Relaxed surfaces of ZrTi2Ga4 (I4/mmm)

Miller indices refer to the conventional cell with roughly a = 6.5 Å, c = 5.4 Å. A slab's termination, or an adsorbate's site, needn't be the most stable one. Unless it was free, the lattice is the bulk crystal's, which may come from another functional.

A (101) slab (8 Ga, 4 Ti and 2 Zr atoms), relaxed in RPBE:
14
Lattice="5.4389 0 0 -1.4037 5.2546 0 0 0 21.8192" pbc="T T F"
Ga 1.622 0.406 7.551
Ga 4.061 3.583 7.551
Ti 4.23 0.928 7.752
Zr 1.41 3.094 8.684
Ti -1.319 5.189 9.868
Ga 2.82 0.359 10.064
Ga 4.416 2.438 10.064
Ga 1.199 1.604 11.755
Ga 2.795 3.682 11.755
Ti 0.091 4.107 11.951
Zr 4.205 0.947 13.135
Ti 1.385 3.113 14.067
Ga 1.553 0.459 14.268
Ga 3.993 3.635 14.268

A (101) slab with F added as an adsorbate (1 F, 16 Ga, 8 Ti and 4 Zr atoms), relaxed in RPBE with the first 14 atoms held:
29
Lattice="4.0351 5.2546 0 -6.8426 5.2546 0 0 0 21.8192" pbc="T T F"
Ga -1.377 3.583 6.301
Ga -5.22 5.661 6.301
Ga 0.218 5.661 6.301
Ga -2.781 8.837 6.301
Ti -1.209 0.928 6.502
Ti -2.612 6.183 6.502
Zr -4.029 3.094 7.434
Zr 1.41 3.094 7.434
Ti -6.758 5.189 8.618
Ti -1.319 5.189 8.618
Ga -1.023 2.438 8.814
Ga -4.023 5.614 8.814
Ga 1.416 5.614 8.814
Ga -2.427 7.692 8.814
Ga 1.218 1.611 10.53
Ga -2.652 3.684 10.47
Ga 2.793 3.662 10.53
Ga -0.209 6.866 10.47
Ti -5.358 4.114 10.674
Ti 0.091 4.107 10.741
Zr -1.24 0.952 11.825
Zr -2.641 6.205 11.847
Ti -4.089 3.14 12.787
Ga -1.518 3.652 12.958
Ga -5.292 5.709 12.976
Ga 0.115 5.778 12.958
Ga -2.846 8.894 12.976
Ti 1.378 3.118 13.14
F 0.972 3.43 14.869

A (101) slab with F added as an adsorbate (1 F, 16 Ga, 8 Ti and 4 Zr atoms), relaxed in RPBE with the first 14 atoms held:
29
Lattice="4.0351 5.2546 0 -6.8426 5.2546 0 0 0 21.8192" pbc="T T F"
Ga -1.377 3.583 6.301
Ga -5.22 5.661 6.301
Ga 0.218 5.661 6.301
Ga -2.781 8.837 6.301
Ti -1.209 0.928 6.502
Ti -2.612 6.183 6.502
Zr -4.029 3.094 7.434
Zr 1.41 3.094 7.434
Ti -6.758 5.189 8.618
Ti -1.319 5.189 8.618
Ga -1.023 2.438 8.814
Ga -4.023 5.614 8.814
Ga 1.416 5.614 8.814
Ga -2.427 7.692 8.814
Ga 1.176 1.629 10.448
Ga -2.611 3.677 10.516
Ga -0.227 6.854 10.544
Ga -4.012 8.89 10.483
Ti -5.31 4.115 10.73
Ti 0.098 4.135 10.7
Zr 2.71 6.121 11.789
Zr -2.648 6.135 12.016
Ti 1.581 3.213 12.837
Ti -3.922 3.145 12.86
Ga -5.473 5.85 12.907
Ga -1.06 3.285 13.054
Ga 0.172 5.689 13.067
Ga -2.703 8.834 13.051
F -3.018 4.656 13.82
